Relaxed structures: Ge/Si0.875Ge0.125 on Ge(001)

Each layer is strained to the substrate's lattice, and an alloy is one quasirandom cell.

A superlattice of the two layers (Ge53Si43), relaxed in r2SCAN:
96
Lattice="7.9903 0 0 0 7.9903 0 0 0 32.8672" pbc="T T T"
Ge 7.989 0.001 0.683
Ge 3.996 4.021 0.702
Ge 7.989 3.995 0.682
Ge 3.996 7.965 0.703
Ge 1.993 3.999 2.11
Ge 5.997 3.999 2.111
Ge 1.993 7.987 2.111
Ge 5.997 7.987 2.112
Ge 1.997 1.998 3.521
Ge 5.993 1.998 3.522
Ge 1.994 5.993 3.528
Ge 5.997 5.993 3.529
Ge 0 1.998 4.939
Ge 3.995 1.998 4.937
Ge 0 5.993 4.945
Ge 3.995 5.993 4.939
Ge 0 0.001 6.357
Ge 3.995 0 6.355
Ge 0 3.994 6.357
Ge 3.995 3.995 6.355
Ge 1.998 0 7.771
Ge 5.992 0 7.771
Ge 1.998 3.995 7.771
Ge 5.992 3.995 7.771
Ge 1.998 1.997 9.186
Ge 5.993 1.997 9.186
Ge 1.998 5.993 9.186
Ge 5.993 5.993 9.186
Ge 0 1.997 10.602
Ge 3.995 1.997 10.601
Ge 0 5.993 10.602
Ge 3.995 5.993 10.602
Ge 0 -0.001 12.018
Ge 3.995 0 12.017
Ge 0 3.995 12.019
Ge 3.995 3.994 12.018
Ge 1.998 0.001 13.434
Ge 5.992 0.001 13.433
Ge 1.998 3.994 13.435
Ge 5.992 3.994 13.434
Ge 2 5.993 14.847
Ge 5.991 5.993 14.846
Ge 1.999 1.997 14.852
Ge 5.991 1.997 14.851
Ge 3.996 1.996 16.272
Ge 7.989 1.996 16.271
Ge 3.996 5.993 16.271
Ge 7.989 5.993 16.261
Si 3.998 3.997 17.632
Si 7.988 4.001 17.623
Si 3.996 7.988 17.635
Si 7.989 7.984 17.626
Si 1.994 4.001 18.927
Si 5.996 3.999 18.942
Si 1.994 7.984 18.936
Si 5.996 7.986 18.942
Si 1.973 2.003 20.228
Si 6.017 1.997 20.247
Si 1.996 5.987 20.26
Si 5.994 5.993 20.27
Si 0.01 2.001 21.574
Ge 3.985 2.001 21.578
Si 0.005 5.989 21.579
Si 3.991 5.988 21.588
Si 0.005 3.996 22.903
Si 3.99 4.016 22.932
Si 0.031 7.989 22.881
Si 3.965 7.969 22.91
Ge 6.001 0.02 24.219
Si 1.99 4.002 24.243
Si 6 3.977 24.221
Si 1.99 7.984 24.241
Si 1.973 1.999 25.546
Si 6.018 2.024 25.567
Si 1.993 5.992 25.575
Ge 5.997 5.966 25.597
Si 0.005 2.003 26.896
Ge 3.99 2.003 26.9
Si 0.03 5.989 26.921
Si 3.965 5.989 26.924
Si 0.004 0 28.218
Si 0.01 3.996 28.227
Si 3.991 7.97 28.246
Si 3.985 4.017 28.255
Si 6.001 4.004 29.544
Si 6.001 7.982 29.542
Si 1.989 3.998 29.563
Si 1.989 7.988 29.552
Si 6.02 1.997 30.842
Si 1.97 1.996 30.857
Si 1.991 5.995 30.88
Si 6 5.993 30.873
Ge 3.997 1.997 32.18
Si 7.987 1.997 32.183
Si 3.996 5.994 32.181
Si 7.989 5.993 32.191
